Relaxed crystal structures

Bi2NiS5 (R-3m), relaxed in r2SCAN+rVV10:
{"group": "R-3m", "cell": {"a": 3.733, "c": 48.019}, "sites": [["Bi", "6c", 0, 0, 0.1255], ["Ni", "3a", 0, 0, 0], ["S", "3b", 0, 0, 0.5], ["S", "6c", 0, 0, 0.2408], ["S", "6c", 0, 0, 0.3124]]}

Bi2NiS5 (P-1), relaxed in r2SCAN+rVV10:
{"group": "P-1", "cell": {"a": 7.226, "b": 7.68, "c": 13.514, "alpha": 88.15, "beta": 84.72, "gamma": 89.21}, "sites": [["Ni", "1a", 0, 0, 0], ["Ni", "1d", 0.5, 0, 0], ["Ni", "1c", 0, 0.5, 0], ["Ni", "1e", 0.5, 0.5, 0], ["S", "2i", 0.124, 0.2453, 0.0399], ["S", "2i", 0.3813, 0.2552, 0.9569], ["S", "2i", 0.7393, 0.1262, 0.0436], ["S", "2i", 0.7611, 0.3691, 0.961], ["S", "1b", 0, 0, 0.5], ["S", "1g", 0, 0.5, 0.5], ["S", "2i", 0.5039, 0.2481, 0.4983], ["Bi", "2i", 0.2978, -0.0059, 0.6406], ["Bi", "2i", 0.297, 0.4924, 0.6364], ["Bi", "2i", 0.7983, 0.2446, 0.642], ["Bi", "2i", 0.795, 0.746, 0.6373], ["S", "2i", 0.6088, -0.0097, 0.7491], ["S", "2i", 0.6024, 0.4951, 0.7448], ["S", "2i", 0.1033, 0.2383, 0.7486], ["S", "2i", 0.1085, 0.7356, 0.7414]]}

NiS2 (P21/c), relaxed in r2SCAN+rVV10:
{"group": "P2_1/c", "cell": {"a": 3.913, "b": 5.227, "c": 5.32, "beta": 114.82}, "sites": [["Ni", "2a", 0, 0, 0], ["S", "4e", 0.1593, 0.3829, 0.1713]]}

Bi2NiS5 (P2/m), relaxed in r2SCAN+rVV10:
{"group": "P2/m", "cell": {"a": 34.697, "b": 3.84, "c": 10.675, "beta": 93.56}, "sites": [["Ni", "1a", 0, 0, 0], ["Ni", "1g", 0.5, 0, 0.5], ["Ni", "2n", 0.4637, 0.5, 0.1755], ["Ni", "2m", 0.4339, 0, 0.8407], ["Ni", "2n", 0.4024, 0.5, 0.5248], ["Bi", "2m", 0.1084, 0, 0.6506], ["Bi", "2n", 0.0968, 0.5, 0.9994], ["Bi", "2n", 0.1626, 0.5, 0.3586], ["Bi", "2m", 0.0523, 0, 0.2973], ["Bi", "2m", 0.3013, 0, 0.5214], ["Bi", "2n", 0.2698, 0.5, 0.1684], ["Bi", "2n", 0.3295, 0.5, 0.8416], ["Bi", "2m", 0.2215, 0, 0.8449], ["S", "2n", 0.1438, 0.5, 0.7916], ["S", "2m", 0.0551, 0, 0.8794], ["S", "2m", 0.1743, 0, 0.5389], ["S", "2n", 0.0284, 0.5, 0.1235], ["S", "2n", 0.0921, 0.5, 0.4496], ["S", "2m", 0.1263, 0, 0.1909], ["S", "2m", 0.0141, 0, 0.5891], ["S", "2n", 0.3415, 0.5, 0.417], ["S", "2m", 0.2441, 0, 0.3267], ["S", "2m", 0.3686, 0, 0.7208], ["S", "2n", 0.2057, 0.5, 0.0362], ["S", "2n", 0.2551, 0.5, 0.6927], ["S", "2m", 0.2881, 0, 0.9798], ["S", "2m", 0.5005, 0, 0.097], ["S", "2n", 0.4414, 0.5, 0.7026], ["S", "2n", 0.4969, 0.5, 0.6425], ["S", "2m", 0.4315, 0, 0.4475], ["S", "2m", 0.4261, 0, 0.2544], ["S", "2n", 0.3712, 0.5, 0.056], ["S", "2n", 0.4243, 0.5, 0.9835]]}

Bi2NiS5 (P-1), relaxed in r2SCAN+rVV10:
{"group": "P-1", "cell": {"a": 7.238, "b": 7.718, "c": 26.159, "alpha": 87.3, "beta": 90.61, "gamma": 89.25}, "sites": [["Ni", "2i", 0.0844, 0.081, 0.0614], ["Ni", "2i", 0.5896, 0.0759, 0.0598], ["Ni", "2i", 0.0907, 0.5756, 0.0625], ["Ni", "2i", 0.5848, 0.5811, 0.0605], ["S", "2i", 0.2191, 0.3201, 0.0856], ["S", "2i", 0.7142, 0.821, 0.0854], ["S", "2i", 0.8318, 0.2028, 0.0861], ["S", "2i", 0.3344, 0.7061, 0.0863], ["S", "2i", 0.4569, 0.3321, 0.0416], ["S", "2i", 0.9576, 0.8307, 0.0438], ["S", "2i", 0.8389, 0.4467, 0.0437], ["S", "2i", 0.3359, 0.9475, 0.042], ["S", "2i", 0.5222, 0.0411, 0.1936], ["S", "2i", 0.5323, 0.5352, 0.1949], ["S", "2i", 0.0323, 0.2942, 0.1977], ["S", "2i", 0.0311, 0.7924, 0.194], ["Bi", "2i", 0.8598, 0.0328, 0.2501], ["Bi", "2i", 0.8601, 0.5352, 0.2513], ["Bi", "2i", 0.361, 0.282, 0.2503], ["Bi", "2i", 0.3575, 0.783, 0.2477], ["S", "2i", 0.178, 0.0206, 0.3201], ["S", "2i", 0.1813, 0.5233, 0.3218], ["S", "2i", 0.6901, 0.2745, 0.321], ["S", "2i", 0.6857, 0.7761, 0.3212], ["Bi", "2i", 0.5088, 0.0138, 0.393], ["Bi", "2i", 0.5077, 0.5143, 0.3927], ["Bi", "2i", 0.0072, 0.2638, 0.3922], ["Bi", "2i", 0.0061, 0.7636, 0.3921], ["S", "2i", 0.8344, 0.006, 0.4473], ["S", "2i", 0.8372, 0.5055, 0.447], ["S", "2i", 0.3399, 0.2573, 0.4472], ["S", "2i", 0.3398, 0.7573, 0.447]]}

Bi2NiS5 (C2/m), relaxed in r2SCAN+rVV10:
{"group": "C2/m", "cell": {"a": 23.904, "b": 3.812, "c": 7.61, "beta": 97.91}, "sites": [["Bi", "4i", 0.1389, 0, 0.5223], ["Bi", "4i", 0.1782, 0, 0.0556], ["Ni", "2a", 0, 0, 0], ["Ni", "2d", 0, 0.5, 0.5], ["S", "4i", 0.0389, 0, 0.3301], ["S", "4i", 0.2878, 0, 0.1685], ["S", "4i", 0.311, 0, 0.6606], ["S", "4i", 0.4229, 0, 0.2996], ["S", "4i", 0.4365, 0, 0.0362]]}

Bi2NiS5 (P1), relaxed in r2SCAN+rVV10:
{"group": "P1", "cell": {"a": 7.22, "b": 7.71, "c": 26.265, "alpha": 90.14, "beta": 95.23, "gamma": 89.39}, "sites": [["Ni", "1a", 0.103, 0.081, 0.055], ["Ni", "1a", 0.6079, 0.0749, 0.0547], ["Ni", "1a", 0.11, 0.5752, 0.0564], ["Ni", "1a", 0.6038, 0.5804, 0.0557], ["Ni", "1a", 0.314, 0.8302, 0.9373], ["Ni", "1a", 0.8189, 0.8248, 0.9348], ["Ni", "1a", 0.3192, 0.3245, 0.9376], ["Ni", "1a", 0.8135, 0.3303, 0.9358], ["S", "1a", 0.4686, 0.3291, 0.0367], ["S", "1a", 0.9688, 0.8283, 0.0383], ["S", "1a", 0.8524, 0.4419, 0.0378], ["S", "1a", 0.3503, 0.9412, 0.0361], ["S", "1a", 0.2459, 0.3238, 0.0811], ["S", "1a", 0.7411, 0.8248, 0.081], ["S", "1a", 0.8588, 0.207, 0.0811], ["S", "1a", 0.3607, 0.7106, 0.0816], ["S", "1a", 0.691, 0.0779, 0.9533], ["S", "1a", 0.1909, 0.5789, 0.9556], ["S", "1a", 0.0727, 0.1915, 0.9558], ["S", "1a", 0.5751, 0.691, 0.9539], ["S", "1a", 0.434, 0.0738, 0.9111], ["S", "1a", 0.9396, 0.5733, 0.9106], ["S", "1a", 0.0541, 0.9597, 0.9105], ["S", "1a", 0.5517, 0.4564, 0.9103], ["S", "1a", 0.5814, 0.0659, 0.1891], ["S", "1a", 0.5911, 0.5606, 0.1904], ["S", "1a", 0.0903, 0.3196, 0.1932], ["S", "1a", 0.0888, 0.8172, 0.1895], ["Bi", "1a", 0.9336, 0.0667, 0.2455], ["Bi", "1a", 0.9345, 0.5694, 0.2468], ["Bi", "1a", 0.4355, 0.316, 0.2459], ["Bi", "1a", 0.4315, 0.8166, 0.2434], ["S", "1a", 0.2745, 0.0661, 0.3158], ["S", "1a", 0.2782, 0.5689, 0.3173], ["S", "1a", 0.7837, 0.3197, 0.3166], ["S", "1a", 0.7799, 0.8212, 0.3169], ["Bi", "1a", 0.6247, 0.0706, 0.3885], ["Bi", "1a", 0.6237, 0.5711, 0.3884], ["Bi", "1a", 0.1236, 0.3206, 0.3879], ["Bi", "1a", 0.1225, 0.8205, 0.3878], ["S", "1a", 0.9673, 0.0718, 0.4429], ["S", "1a", 0.9699, 0.5711, 0.4427], ["S", "1a", 0.4712, 0.3227, 0.443], ["S", "1a", 0.4715, 0.8228, 0.4429], ["S", "1a", 0.3252, 0.076, 0.5486], ["S", "1a", 0.3246, 0.5766, 0.5487], ["S", "1a", 0.8247, 0.3255, 0.5488], ["S", "1a", 0.8267, 0.8249, 0.5487], ["Bi", "1a", 0.6719, 0.0773, 0.6035], ["Bi", "1a", 0.6715, 0.5768, 0.6036], ["Bi", "1a", 0.1722, 0.327, 0.6034], ["Bi", "1a", 0.1709, 0.8274, 0.6032], ["S", "1a", 0.0177, 0.0809, 0.675], ["S", "1a", 0.0133, 0.5797, 0.6747], ["S", "1a", 0.517, 0.3257, 0.6744], ["S", "1a", 0.5168, 0.829, 0.6756], ["Bi", "1a", 0.3631, 0.0803, 0.7478], ["Bi", "1a", 0.3595, 0.5786, 0.7452], ["Bi", "1a", 0.8626, 0.3304, 0.7462], ["Bi", "1a", 0.8609, 0.8327, 0.7452], ["S", "1a", 0.7096, 1.0835, 0.802], ["S", "1a", 0.7038, 0.5861, 0.7987], ["S", "1a", 0.2049, 0.3316, 0.8024], ["S", "1a", 0.2112, 0.8261, 0.8008]]}

Bi2NiS5 (P-1), relaxed in r2SCAN+rVV10:
{"group": "P-1", "cell": {"a": 6.718, "b": 4.064, "c": 14.049, "alpha": 87.82, "beta": 80.26, "gamma": 90.01}, "sites": [["Ni", "1a", 0, 0, 0], ["Ni", "1d", 0.5, 0, 0], ["S", "2i", 0.2325, 0.2989, 0.0505], ["S", "2i", 0.7319, 0.2993, 0.0503], ["S", "1b", 0, 0, 0.5], ["S", "1h", 0.5, 0.5, 0.5], ["Bi", "2i", 0.2933, 0.9808, 0.6358], ["Bi", "2i", 0.7933, 0.4838, 0.6364], ["S", "2i", 0.5931, 0.9765, 0.7417], ["S", "2i", 0.0935, 0.4603, 0.7414]]}

Bi2NiS5 (P-1), relaxed in r2SCAN+rVV10:
{"group": "P-1", "cell": {"a": 6.9, "b": 4.232, "c": 61.717, "alpha": 89.85, "beta": 88.69, "gamma": 90}, "sites": [["Ni", "1a", 0, 0, 0], ["Ni", "1d", 0.5, 0, 0], ["Ni", "2i", 0.2403, 0.5006, 0.0478], ["Ni", "2i", 0.7403, 0.5006, 0.0478], ["Ni", "2i", 0.981, 0.9902, 0.0934], ["Ni", "2i", 0.481, 0.9875, 0.0932], ["S", "2i", 0.2476, 0.3154, 0.0109], ["S", "2i", 0.7479, 0.3154, 0.0109], ["S", "2i", 0.9925, 0.8164, 0.0368], ["S", "2i", 0.4925, 0.816, 0.0367], ["S", "2i", 0.9881, 0.1832, 0.0585], ["S", "2i", 0.4881, 0.1832, 0.0583], ["S", "2i", 0.233, 0.6693, 0.0864], ["S", "2i", 0.7319, 0.6693, 0.0864], ["S", "2i", 0.2309, 0.2744, 0.1065], ["S", "2i", 0.7258, 0.2747, 0.1065], ["S", "2i", 0.4694, -0.0016, 0.1522], ["S", "2i", 0.9692, 0.5293, 0.1524], ["Bi", "2i", 0.8017, 0.0053, 0.175], ["Bi", "2i", 0.3015, 0.52, 0.1747], ["S", "2i", 0.139, -0.0026, 0.2042], ["S", "2i", 0.6394, 0.5263, 0.2043], ["Bi", "2i", 0.4738, 0.0027, 0.2342], ["Bi", "2i", 0.9737, 0.5186, 0.2341], ["S", "2i", 0.8083, 0.0052, 0.2564], ["S", "2i", 0.3085, 0.5146, 0.2564], ["S", "2i", 0.15, 0.0095, 0.3002], ["S", "2i", 0.65, 0.5066, 0.3002], ["Bi", "2i", 0.4845, 0.0081, 0.3226], ["Bi", "2i", 0.9845, 0.5062, 0.3226], ["S", "2i", 0.8194, 0.0076, 0.3521], ["S", "2i", 0.3194, 0.5045, 0.3521], ["Bi", "2i", 0.1544, 0.0058, 0.3819], ["Bi", "2i", 0.6543, 0.5039, 0.3819], ["S", "2i", 0.4888, 0.0045, 0.4041], ["S", "2i", -0.0112, 0.5035, 0.4041], ["S", "2i", 0.8306, 0.002, 0.448], ["S", "2i", 0.3306, 0.5022, 0.448], ["Bi", "2i", 0.1651, 0.0012, 0.4704], ["Bi", "2i", 0.6651, 0.5012, 0.4704], ["S", "1f", 0.5, 0, 0.5], ["S", "1g", 0, 0.5, 0.5]]}

Bi2NiS5 (P2/m), relaxed in r2SCAN+rVV10:
{"group": "P2/m", "cell": {"a": 7.1, "b": 3.829, "c": 67.643, "beta": 91.51}, "sites": [["Bi", "2m", 0.0131, 0, 0.3318], ["Bi", "2m", 0.0137, 0, 0.2472], ["Bi", "2m", 0.3283, 0, 0.6124], ["Bi", "2m", 0.3293, 0, 0.5279], ["Bi", "2m", 0.3552, 0, 0.1917], ["Bi", "2n", 0.1434, 0.5, 0.8087], ["Bi", "2n", 0.1707, 0.5, 0.4721], ["Bi", "2n", 0.1718, 0.5, 0.3876], ["Bi", "2n", 0.4851, 0.5, 0.7527], ["Bi", "2n", 0.4869, 0.5, 0.6682], ["Ni", "1a", 0, 0, 0], ["Ni", "1e", 0.5, 0.5, 0], ["Ni", "2m", 0.207, 0, 0.8994], ["Ni", "2m", 0.4118, 0, 0.0527], ["Ni", "2n", 0.0879, 0.5, 0.9483], ["Ni", "2n", 0.3438, 0.5, 0.104], ["S", "1c", 0, 0, 0.5], ["S", "1h", 0.5, 0.5, 0.5], ["S", "2m", 0.0054, 0, 0.4092], ["S", "2m", 0.0254, 0, 0.1696], ["S", "2m", 0.0255, 0, 0.9258], ["S", "2m", 0.1538, 0, 0.97], ["S", "2m", 0.2541, 0, 0.084], ["S", "2m", 0.3119, 0, 0.7808], ["S", "2m", 0.3134, 0, 0.8689], ["S", "2m", 0.3205, 0, 0.6897], ["S", "2m", 0.3371, 0, 0.4505], ["S", "2m", 0.3424, 0, 0.3597], ["S", "2m", 0.3494, 0, 0.2688], ["S", "2m", 0.4055, 0, 0.1253], ["S", "2m", 0.4353, 0, 0.9779], ["S", "2n", 0.1536, 0.5, 0.7311], ["S", "2n", 0.1575, 0.5, 0.6403], ["S", "2n", 0.1629, 0.5, 0.5495], ["S", "2n", 0.1795, 0.5, 0.3102], ["S", "2n", 0.1819, 0.5, 0.2195], ["S", "2n", 0.1943, 0.5, 0.011], ["S", "2n", 0.2179, 0.5, 0.0417], ["S", "2n", 0.3586, 0.5, 0.9069], ["S", "2n", 0.3943, 0.5, 0.9375], ["S", "2n", 0.4806, 0.5, 0.8298], ["S", "2n", 0.4946, 0.5, 0.5908]]}

Bi2NiS5 (P21), relaxed in r2SCAN+rVV10:
{"group": "P2_1", "cell": {"a": 6.762, "b": 4.137, "c": 26.271, "beta": 94.75}, "sites": [["Bi", "2a", 0.132, 0.0013, 0.2494], ["Bi", "2a", 0.2292, 0.5, 0.8927], ["Bi", "2a", 0.2707, 0.5027, 0.1073], ["Bi", "2a", 0.3683, 1.0014, 0.7503], ["Ni", "2a", 0.1419, 0.4602, 0.5524], ["Ni", "2a", 0.3579, -0.0388, 0.4469], ["S", "2a", 0.0478, 0.0069, 0.8214], ["S", "2a", 0.0923, 0.9993, 0.0528], ["S", "2a", 0.0964, 0.2425, 0.4148], ["S", "2a", 0.1142, 0.6402, 0.4652], ["S", "2a", 0.1885, 0.4922, 0.6958], ["S", "2a", 0.3115, 0.5105, 0.3042], ["S", "2a", 0.3865, 0.1404, 0.5346], ["S", "2a", 0.4013, 0.743, 0.5852], ["S", "2a", 0.4076, 0.0034, 0.9472], ["S", "2a", 0.4519, 0.9958, 0.1786]]}
